Relaxed structures from a DFT study of these cases:
- MoF6 adsorbed on a full inhibitor layer of pyridine (bound by pyridine → C5H4N* + ½ H2; 4.5 per nm²) on bare TiN(100)
- the reaction MoF6 → MoF5* + F* at a full inhibitor layer of pyridine (bound by pyridine → C5H4N* + ½ H2; 4.5 per nm²) on bare TiN(100)
- the reaction [C5H4N]* + MoF6 → F* + [C5H4N]MoF5* at a full inhibitor layer of pyridine (bound by pyridine → C5H4N* + ½ H2; 4.5 per nm²) on bare TiN(100)
- MoF6 adsorbed on a full inhibitor layer of pyridine (bound by pyridine → C5H4N* + ½ H2; 4.5 per nm²), less one molecule per cell, on bare TiN(100)
- the reaction MoF6 → MoF5* + F* at a full inhibitor layer of pyridine (bound by pyridine → C5H4N* + ½ H2; 4.5 per nm²), less one molecule per cell, on bare TiN(100)
- the reaction MoF6 → MoF6* (between the inhibitors) at a full inhibitor layer of pyridine (bound by pyridine → C5H4N* + ½ H2; 4.5 per nm²), less one molecule per cell, on bare TiN(100)
- the reaction [C5H4N]* + MoF6 → F* + [C5H4N]MoF5* at a full inhibitor layer of pyridine (bound by pyridine → C5H4N* + ½ H2; 4.5 per nm²), less one molecule per cell, on bare TiN(100)

They can include metastable forms and reference structures, such as a clean host or a free molecule. Learned potentials proposed many of the starting structures, and made any amorphous part.

A slab (C35H28N87Ti80), relaxed in r2SCAN+rVV10 with the first 80 atoms held:
230
Lattice="13.3585 0 0 0 13.3585 0 0 0 25" pbc="T T F"
N 0 0 6
N 6.679 0 6
Ti 4.676 0.668 6
Ti 11.355 0.668 6
N 2.672 1.336 6
N 9.351 1.336 6
Ti 0.668 2.004 6
Ti 7.347 2.004 6
N 5.343 2.672 6
N 12.023 2.672 6
Ti 3.34 3.34 6
Ti 10.019 3.34 6
N 1.336 4.008 6
N 8.015 4.008 6
Ti 6.011 4.676 6
Ti 12.691 4.676 6
N 4.008 5.343 6
N 10.687 5.343 6
Ti 2.004 6.011 6
Ti 8.683 6.011 6
N 0 6.679 6
N 6.679 6.679 6
Ti 4.676 7.347 6
Ti 11.355 7.347 6
N 2.672 8.015 6
N 9.351 8.015 6
Ti 0.668 8.683 6
Ti 7.347 8.683 6
N 5.343 9.351 6
N 12.023 9.351 6
Ti 3.34 10.019 6
Ti 10.019 10.019 6
N 1.336 10.687 6
N 8.015 10.687 6
Ti 6.011 11.355 6
Ti 12.691 11.355 6
N 4.008 12.023 6
N 10.687 12.023 6
Ti 2.004 12.691 6
Ti 8.683 12.691 6
Ti 0 0 8.112
Ti 6.679 0 8.112
N 4.676 0.668 8.112
N 11.355 0.668 8.112
Ti 2.672 1.336 8.112
Ti 9.351 1.336 8.112
N 0.668 2.004 8.112
N 7.347 2.004 8.112
Ti 5.343 2.672 8.112
Ti 12.023 2.672 8.112
N 3.34 3.34 8.112
N 10.019 3.34 8.112
Ti 1.336 4.008 8.112
Ti 8.015 4.008 8.112
N 6.011 4.676 8.112
N 12.691 4.676 8.112
Ti 4.008 5.343 8.112
Ti 10.687 5.343 8.112
N 2.004 6.011 8.112
N 8.683 6.011 8.112
Ti 0 6.679 8.112
Ti 6.679 6.679 8.112
N 4.676 7.347 8.112
N 11.355 7.347 8.112
Ti 2.672 8.015 8.112
Ti 9.351 8.015 8.112
N 0.668 8.683 8.112
N 7.347 8.683 8.112
Ti 5.343 9.351 8.112
Ti 12.023 9.351 8.112
N 3.34 10.019 8.112
N 10.019 10.019 8.112
Ti 1.336 10.687 8.112
Ti 8.015 10.687 8.112
N 6.011 11.355 8.112
N 12.691 11.355 8.112
Ti 4.008 12.023 8.112
Ti 10.687 12.023 8.112
N 2.004 12.691 8.112
N 8.683 12.691 8.112
Ti 4.681 0.657 10.237
Ti 11.371 0.674 10.229
Ti 7.33 2.003 10.228
Ti 10.025 3.35 10.235
N 8.023 4.012 10.243
Ti 6.031 4.669 10.226
Ti 12.717 4.673 10.23
N 10.688 5.349 10.249
Ti 1.979 6.011 10.237
Ti 8.658 6.036 10.223
N 6.67 6.676 10.244
N 13.354 6.678 10.241
Ti 4.673 7.339 10.239
Ti 11.354 7.347 10.234
N 2.676 8.008 10.248
N 9.353 8.026 10.249
Ti 0.682 8.648 10.207
Ti 7.353 8.678 10.243
N 12.017 9.354 10.238
Ti 3.344 10.013 10.229
Ti 9.987 10.044 10.223
N 1.333 10.689 10.233
Ti 6.027 11.375 10.249
Ti 12.667 11.376 10.214
N 4.009 12.017 10.249
N 10.681 12.034 10.245
Ti 2.006 12.726 10.23
Ti 8.681 12.673 10.243
N 6.685 0.001 10.257
N 13.356 0 10.253
N 2.674 1.332 10.26
N 9.351 1.337 10.253
Ti 0.658 1.992 10.256
N 5.337 2.669 10.25
N 12.027 2.679 10.252
Ti 3.328 3.303 10.257
N 1.34 3.995 10.259
N 4.001 5.33 10.256
N 5.345 9.353 10.257
N 8.005 10.685 10.262
N 4.689 0.66 12.238
Ti 9.359 1.346 12.241
Ti 3.998 5.334 12.242
Ti 10.693 5.361 12.236
Ti 5.329 9.338 12.249
Ti 12.02 9.351 12.215
Ti 1.34 10.682 12.205
N 11.342 0.709 12.294
N 0.687 1.961 12.317
N 7.392 2.04 12.266
Ti 8.034 4.028 12.349
N 5.984 4.647 12.29
N 12.679 4.718 12.282
N 2.016 5.975 12.304
N 8.719 6.042 12.27
N 7.307 8.648 12.291
N 0.651 8.72 12.258
N 10.046 10.044 12.289
N 12.706 11.317 12.265
N 1.961 12.66 12.29
Ti 6.689 0.018 12.439
Ti 5.348 2.671 12.365
Ti 12.016 2.69 12.425
N 3.339 3.329 12.445
N 10.025 3.355 12.417
Ti 1.33 3.984 12.383
Ti 0.004 6.7 12.41
Ti 6.664 6.659 12.415
N 4.667 7.332 12.415
N 11.355 7.358 12.411
Ti 2.663 8.01 12.361
Ti 9.355 8.036 12.361
N 3.328 10.014 12.403
Ti 7.991 10.678 12.44
N 6.01 11.347 12.428
Ti 4.003 11.999 12.354
Ti 10.675 12.02 12.412
N 8.684 12.702 12.419
Ti 13.329 13.344 12.38
Ti 2.689 1.301 12.45
N 5.77 2.081 14.425
N 7.81 4.75 14.417
N 1.962 7.729 14.438
N 9.074 8.723 14.438
N 3.666 12.586 14.407
C 3.141 0.49 14.487
C 6.472 0.901 14.466
C 12.748 3.09 14.472
N 0.622 3.697 14.456
C 7.069 5.908 14.458
C 0.712 7.161 14.455
C 8.269 9.836 14.476
C 11.412 12.33 14.451
N 12.645 12.926 14.453
H 4.373 10.878 15.321
H 8.938 3.326 15.393
H 4.971 3.714 15.4
H 10.17 7.288 15.432
H 0.895 0.278 15.515
C 5.532 2.792 15.53
C 8.348 4.229 15.523
H 2.192 4.555 15.484
H 3.563 8.531 15.463
C 3.962 11.869 15.497
C 1.231 4.056 15.59
C 2.569 8.106 15.571
C 9.523 8.152 15.559
C 13.295 13.147 15.598
C 7.004 0.519 15.703
C 12.165 2.841 15.719
C 6.794 6.45 15.715
H 12.462 6.555 15.737
C 0.084 7.019 15.697
C 7.788 10.23 15.731
H 9.879 11.504 15.694
C 10.855 11.971 15.682
C 2.996 1.026 15.772
H 11.205 2.335 15.756
H 6.194 7.353 15.777
H 7.074 11.045 15.783
H 7.627 12.992 15.751
H 2.613 2.035 15.877
C 5.985 2.402 16.778
C 0.683 3.821 16.84
C 8.152 4.786 16.777
C 1.973 7.98 16.815
C 9.17 8.603 16.821
C 3.778 12.355 16.778
C 12.788 12.779 16.834
C 3.302 0.297 16.912
C 6.761 1.253 16.858
C 12.804 3.193 16.903
C 7.329 5.9 16.875
C 0.696 7.433 16.874
C 8.239 9.631 16.904
C 11.538 12.179 16.875
H 5.761 3.008 17.646
H 8.608 4.33 17.647
H 4.021 11.742 17.636
H 1.218 4.131 17.729
H 9.576 8.12 17.7
H 2.497 8.308 17.704
H 0.011 12.968 17.728
H 7.174 0.933 17.81
H 7.129 6.352 17.842
H 0.19 7.321 17.828
H 11.1 11.872 17.82
H 3.172 0.736 17.896
H 12.342 2.981 17.862
H 7.882 9.973 17.87

A slab (C35F6H28MoN87Ti80), relaxed in r2SCAN+rVV10 with the first 80 atoms held:
237
Lattice="13.3585 0 0 0 13.3585 0 0 0 27.5" pbc="T T F"
N 0 0 6
N 6.679 0 6
Ti 4.676 0.668 6
Ti 11.355 0.668 6
N 2.672 1.336 6
N 9.351 1.336 6
Ti 0.668 2.004 6
Ti 7.347 2.004 6
N 5.343 2.672 6
N 12.023 2.672 6
Ti 3.34 3.34 6
Ti 10.019 3.34 6
N 1.336 4.008 6
N 8.015 4.008 6
Ti 6.011 4.676 6
Ti 12.691 4.676 6
N 4.008 5.343 6
N 10.687 5.343 6
Ti 2.004 6.011 6
Ti 8.683 6.011 6
N 0 6.679 6
N 6.679 6.679 6
Ti 4.676 7.347 6
Ti 11.355 7.347 6
N 2.672 8.015 6
N 9.351 8.015 6
Ti 0.668 8.683 6
Ti 7.347 8.683 6
N 5.343 9.351 6
N 12.023 9.351 6
Ti 3.34 10.019 6
Ti 10.019 10.019 6
N 1.336 10.687 6
N 8.015 10.687 6
Ti 6.011 11.355 6
Ti 12.691 11.355 6
N 4.008 12.023 6
N 10.687 12.023 6
Ti 2.004 12.691 6
Ti 8.683 12.691 6
Ti 0 0 8.112
Ti 6.679 0 8.112
N 4.676 0.668 8.112
N 11.355 0.668 8.112
Ti 2.672 1.336 8.112
Ti 9.351 1.336 8.112
N 0.668 2.004 8.112
N 7.347 2.004 8.112
Ti 5.343 2.672 8.112
Ti 12.023 2.672 8.112
N 3.34 3.34 8.112
N 10.019 3.34 8.112
Ti 1.336 4.008 8.112
Ti 8.015 4.008 8.112
N 6.011 4.676 8.112
N 12.691 4.676 8.112
Ti 4.008 5.343 8.112
Ti 10.687 5.343 8.112
N 2.004 6.011 8.112
N 8.683 6.011 8.112
Ti 0 6.679 8.112
Ti 6.679 6.679 8.112
N 4.676 7.347 8.112
N 11.355 7.347 8.112
Ti 2.672 8.015 8.112
Ti 9.351 8.015 8.112
N 0.668 8.683 8.112
N 7.347 8.683 8.112
Ti 5.343 9.351 8.112
Ti 12.023 9.351 8.112
N 3.34 10.019 8.112
N 10.019 10.019 8.112
Ti 1.336 10.687 8.112
Ti 8.015 10.687 8.112
N 6.011 11.355 8.112
N 12.691 11.355 8.112
Ti 4.008 12.023 8.112
Ti 10.687 12.023 8.112
N 2.004 12.691 8.112
N 8.683 12.691 8.112
Ti 4.681 0.654 10.235
Ti 7.342 2.025 10.237
N 5.338 2.666 10.248
N 12.025 2.681 10.219
Ti 3.328 3.3 10.248
Ti 10.032 3.368 10.242
N 1.339 3.997 10.24
N 8.024 4.011 10.245
Ti 6.058 4.66 10.233
Ti 1.978 6.008 10.234
Ti 8.662 5.999 10.241
N 6.679 6.67 10.24
Ti 4.677 7.335 10.236
Ti 11.349 7.329 10.229
N 2.677 8.004 10.248
Ti 0.68 8.644 10.207
Ti 7.358 8.668 10.237
N 5.348 9.347 10.25
N 12.016 9.353 10.238
Ti 3.344 10.007 10.226
Ti 9.985 10.043 10.218
N 1.33 10.689 10.231
Ti 6.029 11.37 10.238
Ti 12.661 11.391 10.215
N 4.005 12.015 10.238
N 10.678 12.049 10.249
Ti 1.997 12.732 10.231
N 6.686 0.008 10.259
N 13.347 0.006 10.26
Ti 11.37 0.715 10.267
N 2.663 1.333 10.267
N 9.354 1.349 10.271
Ti 0.635 1.997 10.266
Ti 12.698 4.642 10.252
N 4.013 5.326 10.255
N 10.69 5.351 10.253
N 13.351 6.663 10.251
N 9.355 8.016 10.26
N 8.006 10.688 10.254
Ti 8.684 12.69 10.25
N 4.67 0.643 12.23
N 7.359 2.048 12.225
Ti 4.019 5.352 12.236
Ti 5.327 9.326 12.241
Ti 12.032 9.36 12.209
Ti 1.342 10.682 12.201
N 11.356 0.759 12.309
Ti 9.387 1.423 12.298
N 10.038 3.386 12.255
Ti 1.383 3.995 12.346
N 6.008 4.634 12.312
Ti 10.66 5.349 12.342
N 2.031 5.978 12.29
N 8.695 5.997 12.291
N 7.314 8.641 12.276
N 0.65 8.717 12.259
N 10.041 10.049 12.288
N 12.7 11.321 12.266
Ti 4.016 11.989 12.339
N 1.951 12.655 12.275
Ti 6.697 0.012 12.436
N 0.665 1.976 12.362
Ti 5.327 2.664 12.361
N 3.359 3.323 12.402
N 12.688 4.653 12.358
Ti 0.002 6.699 12.416
Ti 6.714 6.653 12.429
N 4.673 7.332 12.391
N 11.362 7.377 12.365
Ti 2.654 8.007 12.368
Ti 9.374 8.075 12.377
N 3.329 10.006 12.389
Ti 7.973 10.686 12.425
N 6.009 11.345 12.415
Ti 10.638 12.006 12.405
N 8.677 12.71 12.421
Ti 13.291 13.344 12.392
Ti 2.685 1.266 12.461
Ti 8.029 3.97 12.788
Ti 12.156 2.752 12.974
F 8.672 2.668 14.3
F 10.611 5.475 14.314
C 6.37 0.841 14.448
N 5.61 1.98 14.409
C 0.7 7.144 14.446
N 1.945 7.717 14.447
N 9.056 8.798 14.438
C 8.188 9.856 14.449
C 11.322 12.299 14.432
N 3.618 12.476 14.383
C 3.067 0.366 14.49
N 1.233 3.877 14.46
C 6.977 6.087 14.492
N 12.553 12.887 14.472
F 11.002 2.733 14.584
N 7.557 4.814 14.645
C 0.127 3.15 14.741
H 2.863 4.987 15.09
H 4.258 10.717 15.244
H 4.529 3.423 15.409
C 2.039 4.357 15.417
C 3.811 11.687 15.445
C 5.135 2.531 15.528
H 10.201 7.436 15.473
H 5.943 7.662 15.452
H 3.54 8.48 15.514
H 0.773 0.18 15.599
Mo 9.65 4.105 15.573
C 6.414 6.692 15.585
C 2.542 8.059 15.596
C 9.488 8.243 15.571
H 9.738 11.464 15.601
C 10.72 11.917 15.631
C 13.168 13.063 15.642
C 6.768 0.376 15.701
H 12.447 6.454 15.687
C 0.056 6.945 15.67
C 7.614 10.209 15.672
H 6.86 10.988 15.693
C 2.781 0.807 15.783
H 7.366 3.075 15.848
H 7.473 12.915 15.757
H 2.387 1.804 15.919
C 7.45 4.146 15.881
C 13.247 2.827 16.082
H 12.376 2.245 16.341
F 11.266 4.365 16.506
F 9.322 5.687 16.544
C 3.47 12.074 16.728
C 5.398 2.011 16.784
F 9.413 2.656 16.803
C 1.815 4.095 16.754
C 1.932 7.89 16.828
C 9.013 8.636 16.815
C 11.36 12.1 16.85
C 6.274 0.942 16.872
C 6.397 6.08 16.872
C 0.66 7.327 16.861
C 8.019 9.599 16.859
C 12.62 12.679 16.855
C 2.96 13.354 16.896
C 6.875 4.818 17.002
C 0.726 3.295 17.085
H 2.474 4.514 17.505
H 3.621 11.399 17.561
H 4.961 2.474 17.659
H 5.958 6.6 17.717
H 9.375 8.136 17.703
H 2.447 8.19 17.732
H 6.574 0.551 17.839
H 0.153 7.17 17.807
H 7.571 9.887 17.805
H 10.882 11.796 17.775
H 13.174 12.85 17.769
H 2.703 0.361 17.885
H 6.834 4.278 17.939
H 0.51 3.061 18.122

A slab (C35F6H28MoN87Ti80, net moment 1.1 μB), relaxed in r2SCAN+rVV10 with the first 80 atoms held:
237
Lattice="13.3585 0 0 0 13.3585 0 0 0 27.5" pbc="T T F"
N 0 0 6
N 6.679 0 6
Ti 4.676 0.668 6
Ti 11.355 0.668 6
N 2.672 1.336 6
N 9.351 1.336 6
Ti 0.668 2.004 6
Ti 7.347 2.004 6
N 5.343 2.672 6
N 12.023 2.672 6
Ti 3.34 3.34 6
Ti 10.019 3.34 6
N 1.336 4.008 6
N 8.015 4.008 6
Ti 6.011 4.676 6
Ti 12.691 4.676 6
N 4.008 5.343 6
N 10.687 5.343 6
Ti 2.004 6.011 6
Ti 8.683 6.011 6
N 0 6.679 6
N 6.679 6.679 6
Ti 4.676 7.347 6
Ti 11.355 7.347 6
N 2.672 8.015 6
N 9.351 8.015 6
Ti 0.668 8.683 6
Ti 7.347 8.683 6
N 5.343 9.351 6
N 12.023 9.351 6
Ti 3.34 10.019 6
Ti 10.019 10.019 6
N 1.336 10.687 6
N 8.015 10.687 6
Ti 6.011 11.355 6
Ti 12.691 11.355 6
N 4.008 12.023 6
N 10.687 12.023 6
Ti 2.004 12.691 6
Ti 8.683 12.691 6
Ti 0 0 8.112
Ti 6.679 0 8.112
N 4.676 0.668 8.112
N 11.355 0.668 8.112
Ti 2.672 1.336 8.112
Ti 9.351 1.336 8.112
N 0.668 2.004 8.112
N 7.347 2.004 8.112
Ti 5.343 2.672 8.112
Ti 12.023 2.672 8.112
N 3.34 3.34 8.112
N 10.019 3.34 8.112
Ti 1.336 4.008 8.112
Ti 8.015 4.008 8.112
N 6.011 4.676 8.112
N 12.691 4.676 8.112
Ti 4.008 5.343 8.112
Ti 10.687 5.343 8.112
N 2.004 6.011 8.112
N 8.683 6.011 8.112
Ti 0 6.679 8.112
Ti 6.679 6.679 8.112
N 4.676 7.347 8.112
N 11.355 7.347 8.112
Ti 2.672 8.015 8.112
Ti 9.351 8.015 8.112
N 0.668 8.683 8.112
N 7.347 8.683 8.112
Ti 5.343 9.351 8.112
Ti 12.023 9.351 8.112
N 3.34 10.019 8.112
N 10.019 10.019 8.112
Ti 1.336 10.687 8.112
Ti 8.015 10.687 8.112
N 6.011 11.355 8.112
N 12.691 11.355 8.112
Ti 4.008 12.023 8.112
Ti 10.687 12.023 8.112
N 2.004 12.691 8.112
N 8.683 12.691 8.112
Ti 4.68 0.654 10.234
Ti 7.343 2.023 10.236
N 5.338 2.666 10.248
N 12.025 2.681 10.218
Ti 3.327 3.3 10.247
Ti 10.033 3.368 10.242
N 1.339 3.997 10.24
N 8.024 4.011 10.245
Ti 6.057 4.659 10.231
Ti 1.979 6.009 10.233
Ti 8.663 5.999 10.242
N 6.679 6.669 10.239
Ti 4.676 7.336 10.235
Ti 11.349 7.329 10.229
N 2.677 8.004 10.248
Ti 0.679 8.644 10.207
Ti 7.358 8.668 10.237
N 5.348 9.348 10.249
N 12.015 9.353 10.237
Ti 3.345 10.008 10.226
Ti 9.984 10.043 10.219
N 1.329 10.688 10.23
Ti 6.03 11.37 10.238
Ti 12.66 11.391 10.214
N 4.006 12.015 10.238
Ti 1.998 12.731 10.23
N 6.686 0.008 10.258
N 13.346 0.006 10.259
Ti 11.368 0.715 10.267
N 2.663 1.332 10.266
N 9.355 1.351 10.277
Ti 0.635 1.997 10.266
Ti 12.699 4.642 10.253
N 4.012 5.326 10.253
N 10.691 5.35 10.253
N 13.351 6.663 10.25
N 9.355 8.016 10.261
N 8.006 10.688 10.254
N 10.678 12.049 10.25
Ti 8.684 12.693 10.251
N 4.669 0.643 12.229
N 7.356 2.047 12.22
Ti 4.021 5.352 12.234
Ti 5.327 9.325 12.241
Ti 12.031 9.362 12.209
Ti 1.343 10.682 12.2
N 11.356 0.758 12.308
Ti 9.388 1.428 12.309
N 10.041 3.39 12.257
Ti 1.384 3.998 12.346
N 6.007 4.634 12.307
Ti 10.666 5.349 12.346
N 2.032 5.979 12.289
N 8.696 5.998 12.295
N 7.314 8.641 12.276
N 0.649 8.717 12.259
N 10.041 10.05 12.289
N 12.701 11.321 12.265
Ti 4.018 11.989 12.338
N 1.951 12.656 12.275
Ti 6.698 0.013 12.436
N 0.665 1.975 12.361
Ti 5.325 2.662 12.361
N 3.359 3.322 12.401
N 12.69 4.652 12.357
Ti 0.001 6.699 12.416
Ti 6.714 6.652 12.43
N 4.672 7.332 12.391
N 11.362 7.378 12.366
Ti 2.652 8.006 12.368
Ti 9.373 8.073 12.379
N 3.329 10.006 12.388
Ti 7.973 10.685 12.426
N 6.009 11.345 12.414
Ti 10.635 12.008 12.408
N 8.677 12.712 12.424
Ti 13.292 13.34 12.391
Ti 2.685 1.265 12.461
Ti 8.018 3.97 12.786
Ti 12.159 2.748 12.982
F 8.675 2.653 14.28
F 10.637 5.443 14.311
C 6.373 0.842 14.446
N 5.613 1.982 14.409
C 0.697 7.143 14.446
N 1.942 7.716 14.448
N 9.053 8.798 14.437
C 8.187 9.858 14.449
C 11.325 12.299 14.433
N 3.619 12.475 14.381
C 3.07 0.365 14.489
N 1.24 3.886 14.459
C 6.963 6.071 14.488
N 12.559 12.881 14.469
F 11.024 2.663 14.586
N 7.535 4.799 14.636
C 0.14 3.152 14.742
H 2.868 5.001 15.087
H 4.261 10.716 15.242
H 4.541 3.429 15.412
C 2.049 4.366 15.414
C 3.817 11.687 15.443
C 5.145 2.536 15.529
H 10.189 7.425 15.47
H 5.95 7.657 15.456
H 3.536 8.479 15.516
H 0.789 0.162 15.592
Mo 9.68 4.073 15.591
C 6.414 6.683 15.587
C 2.538 8.057 15.597
C 9.482 8.237 15.569
H 9.742 11.469 15.606
C 10.726 11.917 15.632
C 13.181 13.049 15.637
C 6.774 0.376 15.698
H 12.443 6.45 15.686
C 0.053 6.941 15.67
C 7.615 10.211 15.673
H 6.863 10.992 15.696
C 2.794 0.81 15.784
H 7.48 12.916 15.751
H 2.403 1.808 15.919
H 7.401 3.07 15.854
C 7.447 4.144 15.874
C 13.271 2.816 16.082
H 12.407 2.224 16.34
F 11.294 4.317 16.525
F 9.354 5.689 16.54
C 3.484 12.077 16.727
C 5.412 2.016 16.784
F 9.405 2.606 16.809
C 1.832 4.096 16.751
C 1.929 7.885 16.829
C 9.008 8.63 16.813
C 11.374 12.091 16.849
C 2.978 -0.001 16.896
C 6.286 0.944 16.87
C 6.413 6.08 16.874
C 0.657 7.321 16.861
C 8.018 9.597 16.858
C 12.636 12.662 16.85
C 6.893 4.814 16.998
C 0.751 3.285 17.082
H 2.491 4.515 17.501
H 3.639 11.404 17.561
H 4.982 2.482 17.661
H 5.993 6.604 17.726
H 9.367 8.124 17.699
H 2.444 8.184 17.733
H 6.59 0.555 17.836
H 0.15 7.161 17.806
H 7.572 9.885 17.805
H 10.898 11.786 17.775
H 13.196 12.825 17.763
H 2.728 0.368 17.886
H 6.871 4.277 17.938
H 0.545 3.042 18.119
